Relaxed surfaces of ZnGe3Hf2Se (P4/nmm)

Miller indices refer to the conventional cell with roughly a = 3.7 Å, c = 17.2 Å. A slab's termination, or an adsorbate's site, needn't be the most stable one. Unless it was free, the lattice is the bulk crystal's, which may come from another functional.

A (001) slab (6 Ge, 4 Hf, 2 Se and 2 Zn atoms), relaxed in r2SCAN:
14
Lattice="3.7528 0 0 0 3.7528 0 0 0 30.6733" pbc="T T F"
Se 2.815 2.815 7.398
Hf 0.938 0.938 8.482
Ge 2.815 0.938 10.595
Ge 0.938 2.815 10.595
Hf 2.815 2.815 12.758
Ge 0.938 0.938 13.515
Zn 2.815 0.938 15.337
Zn 0.938 2.815 15.337
Ge 2.815 2.815 17.159
Hf 0.938 0.938 17.915
Ge 2.815 0.938 20.078
Ge 0.938 2.815 20.078
Hf 2.815 2.815 22.191
Se 0.938 0.938 23.276

A (113) slab (30 Ge, 20 Hf, 10 Se and 10 Zn atoms), relaxed in r2SCAN:
70
Lattice="5.3073 0 0 2.6536 19.3507 0 0 0 26.2673" pbc="T T F"
Ge 5.307 19.276 7.654
Ge 1.325 3.165 7.769
Ge 3.983 3.165 7.769
Se 2.654 6.497 7.816
Hf 5.307 5.625 7.952
Zn 3.922 17.155 8.038
Zn 6.693 17.155 8.038
Hf 5.307 0.569 8.223
Ge 5.307 14.967 8.409
Ge 3.964 11.725 8.638
Ge 6.65 11.725 8.638
Hf 2.654 14.258 8.641
Se 5.307 8.359 8.672
Hf 2.654 9.157 9.191
Hf 2.654 4.592 9.991
Ge 1.323 2.11 10.197
Ge 3.984 2.11 10.197
Ge 2.654 18.158 10.24
Se 5.307 5.465 10.487
Hf 5.307 18.908 10.538
Zn 4.027 16.044 10.609
Zn 6.588 16.044 10.609
Hf 5.307 13.225 10.841
Se 2.654 7.283 11.134
Ge 3.985 10.711 11.127
Ge 6.629 10.711 11.127
Ge 2.654 13.854 11.198
Hf 5.307 8.169 11.502
Hf 5.307 3.492 12.377
Ge 1.333 0.996 12.668
Ge 3.974 0.996 12.668
Se 2.654 4.401 12.727
Ge 5.307 17.168 12.656
Hf 2.654 17.847 12.99
Zn 3.982 14.984 13.134
Zn 6.633 14.984 13.134
Hf 2.654 12.121 13.277
Se 5.307 6.216 13.541
Ge 1.321 9.621 13.599
Ge 3.987 9.621 13.599
Ge 5.307 12.799 13.611
Hf 2.654 7.125 13.89
Hf 2.654 2.448 14.765
Se 5.307 3.334 15.133
Ge 2.654 16.114 15.069
Ge 3.985 19.257 15.14
Ge 6.629 19.257 15.14
Hf 5.307 16.743 15.426
Hf 5.307 11.06 15.729
Zn 4.027 13.924 15.659
Zn 6.588 13.924 15.659
Se 2.654 5.152 15.78
Ge 2.654 11.809 16.027
Ge 1.331 8.507 16.07
Ge 3.976 8.507 16.07
Hf 5.307 6.025 16.277
Hf 5.307 1.46 17.077
Se 2.654 2.258 17.596
Hf 2.654 15.71 17.626
Ge 3.964 18.243 17.63
Ge 6.65 18.243 17.63
Ge 5.307 15.001 17.859
Hf 2.654 10.048 18.044
Zn 3.922 12.813 18.23
Zn 6.693 12.813 18.23
Hf 2.654 4.992 18.315
Se 5.307 4.12 18.451
Ge 1.329 7.452 18.498
Ge 3.978 7.452 18.498
Ge 5.307 10.691 18.613

A (111) slab (24 Ge, 16 Hf, 8 Se and 8 Zn atoms), relaxed in r2SCAN:
56
Lattice="5.3073 0 0 2.6536 17.8358 0 0 0 24.9558" pbc="T T F"
Ge 5.308 1.573 7.393
Hf 2.655 2.14 7.895
Ge 3.994 12.752 7.934
Ge 6.62 12.752 7.933
Se 2.654 7.482 8.308
Zn 4.026 17.402 8.33
Zn 6.588 17.399 8.319
Se 5.307 9.488 8.627
Hf 5.308 6.676 8.666
Hf 2.653 10.395 8.965
Ge 1.332 4.286 9.125
Ge 3.976 4.287 9.127
Ge 2.652 15.329 9.091
Hf 5.306 14.724 9.473
Ge 2.655 1.087 10.269
Hf 5.308 1.862 10.295
Ge 3.977 12.358 10.479
Ge 6.637 12.358 10.478
Hf 2.654 6.202 10.908
Se 5.307 7.154 11.149
Zn 3.905 16.966 11.073
Zn 6.708 16.967 11.081
Se 2.654 9.089 11.323
Hf 5.307 10.047 11.416
Ge 1.323 3.868 11.803
Ge 3.983 3.867 11.804
Hf 2.652 14.339 11.985
Ge 5.305 15.076 12.162
Ge 5.309 0.786 12.794
Hf 2.655 1.523 12.971
Ge 3.984 11.994 13.153
Ge 6.632 11.995 13.151
Hf 5.307 5.815 13.54
Se 2.654 6.773 13.633
Se 5.307 8.708 13.807
Zn 4.056 16.732 13.883
Zn 6.56 16.731 13.875
Hf 2.653 9.66 14.048
Ge 1.33 3.504 14.477
Ge 3.978 3.504 14.478
Hf 5.306 13.999 14.661
Ge 2.652 14.775 14.686
Hf 5.308 1.138 15.482
Ge 3.975 11.576 15.831
Ge 6.638 11.575 15.829
Ge 2.655 0.533 15.865
Hf 2.654 5.467 15.991
Se 5.307 6.374 16.329
Hf 5.307 9.186 16.289
Se 2.653 8.379 16.648
Zn 3.935 16.296 16.626
Zn 6.68 16.299 16.637
Ge 1.313 3.11 17.021
Ge 3.994 3.11 17.023
Hf 2.653 13.722 17.06
Ge 5.306 14.289 17.562

A (102) slab (18 Ge, 12 Hf, 6 Se and 6 Zn atoms), relaxed in r2SCAN:
42
Lattice="3.7528 0 0 0 19.1679 0 0 0 25.0556" pbc="T T F"
Ge 2.815 13.766 7.461
Se 2.815 4.755 7.884
Ge 2.815 9.806 8.023
Zn 0.938 15.384 7.996
Ge 2.815 0.976 8.11
Hf 0.938 12.048 8.97
Hf 2.815 17.452 9.144
Hf 0.938 3.175 9.162
Hf 2.815 7.201 9.27
Ge 0.938 9.289 9.708
Ge 0.938 0.383 9.771
Zn 2.815 14.366 9.895
Se 0.938 5.695 10.524
Ge 0.938 16.102 10.603
Ge 2.815 11.912 10.937
Se 2.815 3.179 11.237
Zn 0.938 13.675 11.632
Ge 2.815 8.558 11.695
Ge 2.815 18.728 11.658
Hf 0.938 1.548 12.487
Hf 0.938 10.56 12.472
Hf 2.815 5.864 12.568
Hf 2.815 16.02 12.584
Ge 0.938 7.852 13.398
Zn 2.815 12.905 13.424
Ge 0.938 18.022 13.361
Se 0.938 4.233 13.819
Ge 0.938 14.668 14.119
Se 2.815 1.717 14.532
Ge 2.815 10.478 14.452
Zn 0.938 12.214 15.161
Ge 2.815 7.029 15.285
Ge 2.815 17.291 15.347
Hf 0.938 0.211 15.786
Hf 2.815 4.237 15.894
Hf 0.938 9.128 15.912
Hf 2.815 14.532 16.086
Ge 0.938 6.436 16.946
Ge 0.938 16.774 17.033
Zn 2.815 11.196 17.06
Se 0.938 2.657 17.171
Ge 0.938 12.814 17.594

A (101) slab (18 Ge, 12 Hf, 6 Se and 6 Zn atoms), relaxed in r2SCAN:
42
Lattice="3.7528 0 0 0 18.0321 0 0 0 26.1517" pbc="T T F"
Ge 2.815 12.154 7.622
Zn 2.815 16.628 8.145
Hf 0.938 14.413 8.244
Se 2.815 7.266 8.289
Ge 0.938 0.236 8.421
Ge 2.815 3.692 9.196
Hf 2.815 9.84 9.293
Ge 0.938 11.935 9.391
Hf 0.938 5.951 9.844
Ge 2.815 14.69 10.107
Zn 0.938 16.545 10.266
Hf 2.815 1.112 10.515
Se 0.938 8.626 10.788
Ge 0.938 3.316 10.911
Ge 2.815 11.617 11.46
Hf 0.938 13.713 11.836
Se 2.815 6.327 11.884
Zn 2.815 16.25 12.161
Ge 0.938 0.052 12.319
Hf 2.815 9.167 12.775
Ge 2.815 2.853 12.878
Ge 0.938 11.274 13.273
Hf 0.938 4.96 13.377
Ge 2.815 14.075 13.833
Zn 0.938 15.909 13.991
Hf 2.815 0.414 14.316
Se 0.938 7.8 14.267
Ge 0.938 2.51 14.692
Ge 2.815 10.811 15.241
Se 2.815 5.501 15.363
Hf 0.938 13.015 15.636
Zn 2.815 15.614 15.886
Ge 0.938 17.469 16.045
Hf 2.815 8.176 16.307
Ge 2.815 2.192 16.761
Hf 0.938 4.287 16.859
Ge 0.938 10.435 16.956
Ge 2.815 13.891 17.731
Se 0.938 6.861 17.863
Hf 2.815 17.746 17.907
Zn 0.938 15.531 18.006
Ge 0.938 1.973 18.53

A (112) slab (30 Ge, 20 Hf, 10 Se and 10 Zn atoms), relaxed in r2SCAN with the first 23 atoms held:
70
Lattice="5.3073 0 0 0 18.4185 0 0 0 27.1819" pbc="T T F"
Hf 0 18.225 11.535
Zn 1.327 15.36 12.059
Zn 3.98 15.36 12.059
Hf 0 12.495 12.582
Hf 2.654 3.915 12.771
Ge 2.654 13.238 12.806
Se 0 4.828 13.046
Ge 1.327 10.051 13.232
Ge 3.98 10.051 13.232
Ge 1.327 1.485 13.426
Ge 3.98 1.485 13.426
Se 2.654 6.709 13.612
Hf 0 7.622 13.887
Ge 0 16.717 13.853
Hf 2.654 17.46 14.076
Zn 1.327 14.595 14.6
Zn 3.98 14.595 14.6
Hf 2.654 11.73 15.123
Hf 0 3.15 15.313
Ge 0 12.473 15.347
Se 2.654 4.063 15.587
Ge 1.327 9.287 15.773
Ge 3.98 9.287 15.773
Ge 2.654 14.475 7.494
Hf 0 13.945 7.784
Se 0 6.271 7.876
Ge 1.309 11.47 8.032
Ge 3.998 11.47 8.032
Hf 2.654 5.423 8.12
Ge 1.322 2.988 8.277
Ge 3.986 2.988 8.277
Se 2.654 8.205 8.497
Ge 0 18.301 8.518
Hf 0 9.016 8.927
Hf 2.654 0.507 9.081
Zn 1.34 16.186 9.1
Zn 3.967 16.186 9.1
Hf 2.654 13.286 10.103
Hf 0 4.682 10.295
Ge 0 14.063 10.34
Ge 1.332 10.832 10.622
Ge 3.975 10.832 10.622
Se 2.654 5.598 10.658
Ge 1.329 2.252 10.827
Ge 3.978 2.252 10.827
Se 0 7.453 11.108
Ge 2.654 17.349 11.225
Hf 2.654 8.375 11.332
Ge 1.32 0.691 16.031
Ge 3.988 0.691 16.031
Se 0 5.936 16.004
Hf 2.654 6.87 16.356
Ge 2.654 16.041 16.366
Hf 0 16.65 16.57
Zn 1.33 13.867 17.13
Zn 3.977 13.867 17.13
Hf 0 11.035 17.625
Hf 2.654 2.467 17.752
Ge 2.654 11.602 18.14
Se 0 3.317 18.168
Ge 1.332 8.571 18.356
Ge 3.975 8.571 18.356
Hf 0 6.124 18.537
Ge 1.338 18.398 18.64
Ge 3.969 18.398 18.64
Se 2.654 5.277 18.781
Hf 2.654 15.872 18.954
Ge 0 15.415 19.339
Zn 1.331 13.225 19.602
Zn 3.977 13.225 19.602

A (216) slab (48 Ge, 32 Hf, 16 Se and 16 Zn atoms), relaxed in r2SCAN:
112
Lattice="8.3915 0 0 -3.3566 20.3095 0 0 0 27.0555" pbc="T T F"
Ge 3.072 17.383 7.464
Se 2.193 13.785 7.642
Ge 1.392 0.739 7.934
Zn -0.226 2.647 8.027
Hf 3.977 20.026 8.106
Ge -2.897 17.62 8.231
Hf 4.489 15.002 8.297
Zn 2.261 3.146 8.51
Ge 0.491 5.038 8.45
Ge 1.454 8.756 8.5
Ge -0.388 18.072 8.78
Se -1.254 14.559 8.94
Zn 4.535 3.689 9.201
Hf 2.802 6.304 9.185
Hf 2.288 11.379 9.246
Se 4.734 12.428 9.347
Hf 3.726 0.581 9.361
Ge 6.207 1.783 9.362
Ge 3.805 8.968 9.398
Hf 1.256 15.795 9.353
Ge 2.104 18.505 9.602
Ge 5.448 6.069 9.811
Zn 7.086 4.08 10.014
Ge 6.324 9.354 9.972
Hf -0.404 7.063 10.44
Ge 4.627 18.871 10.43
Hf -1.294 12.087 10.626
Hf 0.429 1.308 10.737
Ge 0.444 9.769 10.718
Se 3.738 15.427 10.682
Se 1.244 13.304 10.818
Hf -2.054 16.606 10.785
Zn 1.216 4.392 10.864
Ge -1.219 19.293 11.03
Ge 2.928 2.449 11.1
Zn 3.805 4.84 11.622
Ge 2.064 6.837 11.604
Ge 2.951 10.146 11.612
Ge 1.249 19.758 11.821
Hf 4.613 7.847 11.961
Hf 3.801 12.855 11.998
Se 0.429 16.21 11.958
Hf 5.427 2.157 12.165
Se -2.088 14.098 12.238
Hf 2.918 17.499 12.242
Zn 6.26 5.246 12.297
Ge 5.493 10.511 12.286
Ge -0.45 3.237 12.505
Ge 3.775 20.196 12.554
Ge -1.253 7.629 13.017
Zn 0.384 5.608 13.14
Ge -0.415 10.965 13.059
Ge 1.25 0.246 13.26
Hf 1.278 8.701 13.424
Hf 0.417 13.673 13.449
Se 5.468 17.038 13.366
Hf 2.078 2.949 13.631
Hf -0.417 18.287 13.607
Se 2.924 14.922 13.69
Ge 2.107 11.404 13.796
Zn 2.972 6.042 13.916
Ge 3.772 0.685 13.997
Ge 4.61 4.021 14.039
Ge 4.617 11.763 14.502
Ge 3.806 8.412 14.551
Ge 6.255 1.139 14.77
Zn 5.488 6.404 14.758
Hf 5.473 14.46 14.814
Se 2.088 17.862 14.818
Hf 6.321 9.492 14.89
Hf 7.135 3.803 15.095
Se -0.429 15.749 15.097
Hf 4.59 19.105 15.057
Ge -1.249 12.201 15.235
Ge 0.405 1.504 15.444
Zn -0.449 6.81 15.433
Ge 1.292 4.813 15.451
Ge 0.429 9.201 15.956
Ge 1.219 12.666 16.026
Zn 2.14 7.258 16.191
Se -1.244 18.656 16.238
Ge 2.913 1.88 16.337
Hf 2.928 10.341 16.319
Hf 2.054 15.354 16.271
Se 4.653 16.532 16.374
Hf 1.294 19.872 16.429
Hf 3.76 4.587 16.615
Ge 3.764 13.089 16.625
Zn 4.662 7.57 17.041
Ge 5.424 2.296 17.083
Ge 6.3 5.581 17.244
Ge -2.104 13.455 17.453
Ge 7.944 2.682 17.658
Ge 5.541 9.866 17.694
Hf -0.369 11.069 17.695
Hf -1.256 16.165 17.702
Se 3.658 19.531 17.708
Hf 1.068 0.271 17.81
Hf 0.554 5.346 17.871
Zn -1.179 7.961 17.855
Se 1.254 17.4 18.116
Ge 0.388 13.887 18.276
Zn 1.095 8.504 18.546
Ge 1.903 2.894 18.555
Ge 2.866 6.612 18.605
Ge 2.897 14.339 18.825
Hf 3.902 16.958 18.759
Hf 4.415 11.933 18.949
Zn 3.583 9.003 19.029
Ge 1.965 10.911 19.121
Se -2.193 18.175 19.414
Ge 5.32 14.577 19.592

A (103) slab (24 Ge, 16 Hf, 8 Se and 8 Zn atoms), relaxed in r2SCAN:
56
Lattice="3.7528 0 0 0 20.9243 0 0 0 27.2917" pbc="T T F"
Ge 2.815 3.477 7.39
Se 2.815 7.196 7.672
Hf 2.815 0.763 8.117
Zn 2.815 18.29 8.079
Ge 2.815 15.824 8.463
Ge 2.815 12.092 8.603
Hf 0.938 5.463 8.717
Ge 0.938 19.809 8.678
Ge 0.938 2.662 8.969
Hf 2.815 9.372 9.433
Zn 0.938 17.255 9.573
Hf 0.938 14.125 9.865
Ge 0.938 11.346 10.228
Se 0.938 7.706 10.432
Ge 2.815 1.501 10.664
Se 2.815 5.113 10.779
Hf 2.815 19.552 10.962
Zn 2.815 16.305 11.129
Hf 0.938 3.295 11.8
Ge 2.815 13.754 11.823
Ge 2.815 10.35 12.02
Ge 0.938 0.452 12.109
Ge 0.938 17.868 12.131
Hf 2.815 7.545 12.469
Zn 0.938 15.349 12.828
Hf 0.938 12.181 13.133
Se 0.938 5.726 13.441
Ge 0.938 9.39 13.578
Ge 2.815 20.344 13.713
Se 2.815 3.083 13.851
Hf 2.815 17.552 14.159
Zn 2.815 14.385 14.464
Hf 0.938 1.264 14.822
Ge 2.815 8.357 15.182
Ge 2.815 11.865 15.16
Ge 0.938 19.384 15.271
Hf 2.815 5.514 15.491
Ge 0.938 15.98 15.468
Zn 0.938 13.429 16.163
Hf 0.938 10.181 16.33
Se 0.938 3.696 16.513
Ge 0.938 7.308 16.628
Se 2.815 1.103 16.86
Ge 2.815 18.387 17.063
Hf 2.815 15.608 17.427
Zn 2.815 12.479 17.719
Hf 0.938 20.361 17.858
Ge 2.815 6.147 18.323
Hf 2.815 3.346 18.574
Ge 2.815 9.924 18.613
Ge 0.938 17.641 18.689
Ge 0.938 13.909 18.828
Hf 0.938 8.046 19.175
Zn 0.938 11.444 19.213
Se 0.938 1.613 19.619
Ge 0.938 5.332 19.902
